Relaxed structures: F-43m CdS(110) on P42/mnm TiO2(110)

3 cells of CdS(110) on 4 of TiO2(110), with [001] along [001]; the film is strained by +4.3% and +0.9% in the plane and −2.4% along its normal. The learned potential PET-MAD placed the film on the substrate, for up to three pairs of terminations. DFT then relaxed up to 6 Å on each side of the interface, with the rest of the substrate held and the rest of the film rigid, and the same atoms of each slab alone.

The strained slab of F-43m CdS(110) alone (33 Cd and 33 S atoms), relaxed in r2SCAN+rVV10:
66
Lattice="5.9148 0 0 0 12.9754 0 0 0 33.6" pbc="T T F"
S 4.875 2.165 6.601
S 4.874 6.49 6.604
S 4.874 10.816 6.603
Cd 3.813 0.004 7.197
Cd 3.814 4.329 7.197
Cd 3.814 8.655 7.197
Cd 0.456 2.161 8.624
Cd 0.457 6.487 8.625
Cd 0.456 10.811 8.624
S 1.838 4.324 8.75
S 1.839 8.65 8.751
S 1.837 12.974 8.751
S 4.805 2.151 10.71
S 4.804 6.475 10.71
S 4.804 10.801 10.71
Cd 3.41 4.312 10.785
Cd 3.41 8.637 10.786
Cd 3.41 12.963 10.786
Cd 0.413 2.138 12.754
S 1.812 4.301 12.752
Cd 0.413 6.463 12.754
S 1.812 8.626 12.752
Cd 0.413 10.788 12.754
S 1.812 12.951 12.752
S 4.769 2.138 14.775
Cd 3.371 4.3 14.777
S 4.769 6.463 14.775
Cd 3.371 8.625 14.777
S 4.769 10.788 14.775
Cd 3.371 12.95 14.777
Cd 0.413 2.138 16.8
S 1.812 4.301 16.798
Cd 0.413 6.463 16.8
S 1.812 8.626 16.798
Cd 0.413 10.788 16.8
S 1.812 12.951 16.798
S 4.769 2.138 18.822
Cd 3.371 4.3 18.823
S 4.769 6.463 18.822
Cd 3.371 8.625 18.823
S 4.769 10.788 18.822
Cd 3.371 12.95 18.823
Cd 0.413 2.138 20.846
S 1.812 4.301 20.845
Cd 0.413 6.463 20.846
S 1.812 8.626 20.845
Cd 0.413 10.788 20.846
S 1.812 12.951 20.845
Cd 3.409 4.312 22.812
Cd 3.409 8.637 22.812
Cd 3.409 12.962 22.812
S 4.803 2.15 22.889
S 4.803 6.475 22.889
S 4.803 10.8 22.889
S 1.84 4.324 24.85
S 1.84 8.649 24.85
S 1.84 12.974 24.85
Cd 0.456 2.161 24.976
Cd 0.456 6.486 24.976
Cd 0.456 10.811 24.976
Cd 3.815 0.004 26.403
Cd 3.815 4.329 26.403
Cd 3.815 8.654 26.403
S 4.877 2.165 26.999
S 4.877 6.49 26.999
S 4.877 10.815 26.999
